Relaxed surfaces of Ni5SbTe2 (I4/mmm)

Miller indices refer to the conventional cell with roughly a = 3.8 Å, c = 18.8 Å. A slab's termination, or an adsorbate's site, needn't be the most stable one. Unless it was free, the lattice is the bulk crystal's, which may come from another functional.

A (001) slab (10 Ni, 2 Sb and 4 Te atoms), relaxed in PBEsol:
16
Lattice="3.7397 0 0 0 3.7397 0 0 0 30.4653" pbc="T T F"
Te 0 0 7.147
Ni 1.87 0 8.772
Ni 0 1.87 8.772
Ni 0 0 10.536
Sb 1.87 1.87 10.542
Ni 1.87 0 12.306
Ni 0 1.87 12.306
Te 0 0 13.944
Te 1.87 1.87 16.521
Ni 1.87 0 18.159
Ni 0 1.87 18.159
Sb 0 0 19.923
Ni 1.87 1.87 19.929
Ni 1.87 0 21.693
Ni 0 1.87 21.693
Te 1.87 1.87 23.318
